Relaxed structures from a DFT study of gaseous SnMe3(OAc); name: (acetato)trimethyltin

They can include metastable forms and fragments. An ion may have rearranged or come apart. Learned potentials proposed many of the starting structures.

The neutral form of SnMe3(OAc) (5 C, 12 H, 2 O and 1 Sn atoms, singlet), relaxed in ωB97X-D3(BJ):
20
pbc="F F F"
Sn 0.461 0.69 0.349
C 2.382 -0.09 -0.075
H 3.167 0.532 0.381
H 2.459 -1.107 0.339
H 2.533 -0.14 -1.161
C 0.255 1.246 2.391
H 0.897 2.109 2.626
H 0.542 0.41 3.045
H -0.788 1.517 2.608
C -0.32 2.159 -0.959
H 0.015 1.96 -1.985
H -1.419 2.118 -0.933
H 0 3.166 -0.653
O -0.863 -0.887 0.384
C -0.92 -1.427 -0.815
C -1.861 -2.601 -0.939
O -0.25 -0.994 -1.747
H -2.879 -2.282 -0.672
H -1.846 -2.997 -1.961
H -1.566 -3.384 -0.224

The cation of SnMe3(OAc) (5 C, 12 H, 2 O and 1 Sn atoms, charge +1, doublet), relaxed in ωB97X-D3(BJ):
20
pbc="F F F"
Sn 0.036 0.702 0.272
C 2.55 0.399 -0.311
H 2.944 1.368 0.012
H 2.708 -0.473 0.333
H 2.394 0.226 -1.381
C 0.446 0.697 2.324
H 1.256 1.399 2.562
H 0.729 -0.322 2.622
H -0.472 0.991 2.854
C -0.202 2.149 -1.222
H -0.152 1.65 -2.2
H -1.194 2.607 -1.095
H 0.577 2.919 -1.151
O -0.002 -1.247 -0.523
C -1.273 -1.354 -0.332
C -2.003 -2.601 -0.683
O -1.843 -0.342 0.188
H -1.658 -2.972 -1.658
H -1.754 -3.366 0.07
H -3.086 -2.429 -0.682

The anion of SnMe3(OAc) (5 C, 12 H, 2 O and 1 Sn atoms, charge -1, doublet), relaxed in ωB97X-D3(BJ):
20
pbc="F F F"
Sn -0.033 0.665 0.691
C 1.882 -0.21 0.192
H 2.676 0.556 0.245
H 2.123 -1.028 0.888
H 1.842 -0.624 -0.827
C 0.633 1.889 2.463
H 1.503 2.497 2.151
H 0.932 1.234 3.298
H -0.172 2.559 2.804
C -0.233 2.275 -0.759
H -0.472 1.852 -1.746
H -1.029 2.982 -0.474
H 0.717 2.834 -0.825
O -0.586 -2.478 0.458
C -1.068 -1.989 -0.573
C -1.777 -2.908 -1.58
O -1.054 -0.752 -0.908
H -2.85 -2.655 -1.603
H -1.378 -2.736 -2.593
H -1.656 -3.964 -1.301

The neutral form of SnMe2(OAc) (4 C, 9 H, 2 O and 1 Sn atoms, doublet), relaxed in ωB97X-D3(BJ):
16
pbc="F F F"
Sn 1.193 0.141 0.629
C 1.87 -0.213 -1.369
H 1.768 0.703 -1.966
H 1.244 -1.006 -1.806
H 2.92 -0.54 -1.371
C 1.366 -1.646 1.823
H 2.424 -1.897 1.99
H 0.866 -1.512 2.791
H 0.876 -2.463 1.27
O -0.879 0.016 0.405
C -1.249 1.158 -0.118
C -2.719 1.291 -0.431
O -0.431 2.053 -0.337
H -3.306 1.109 0.482
H -3.004 0.52 -1.162
H -2.938 2.287 -0.832

The cation of SnMe2(OAc) (4 C, 9 H, 2 O and 1 Sn atoms, charge +1, singlet), relaxed in ωB97X-D3(BJ):
16
pbc="F F F"
Sn 0.879 -0.467 0.052
C 2.006 -0.281 -1.692
H 1.525 0.464 -2.341
H 2.04 -1.256 -2.201
H 3.029 0.035 -1.443
C 1.123 -1.412 1.895
H 2.075 -1.102 2.347
H 0.284 -1.13 2.545
H 1.131 -2.501 1.743
O -1.156 -0.509 -0.465
C -1.296 0.718 -0.109
C -2.605 1.416 -0.174
O -0.235 1.292 0.335
H -3.125 1.237 0.782
H -3.219 1 -0.983
H -2.457 2.497 -0.291

The anion of SnMe2(OAc) (4 C, 9 H, 2 O and 1 Sn atoms, charge -1, singlet), relaxed in ωB97X-D3(BJ):
16
pbc="F F F"
Sn 1.529 -0.857 -0.255
C 2.341 1.207 -0.282
H 3.113 1.296 -1.069
H 1.536 1.93 -0.5
H 2.807 1.48 0.681
C 0.432 -0.559 -2.146
H -0.2 0.342 -2.066
H 1.147 -0.409 -2.976
H -0.211 -1.422 -2.382
O -0.119 -0.091 0.953
C -1.191 -0.804 1.052
C -2.257 -0.183 1.957
O -1.398 -1.883 0.494
H -3.131 -0.843 2.039
H -2.564 0.791 1.543
H -1.832 0.006 2.956
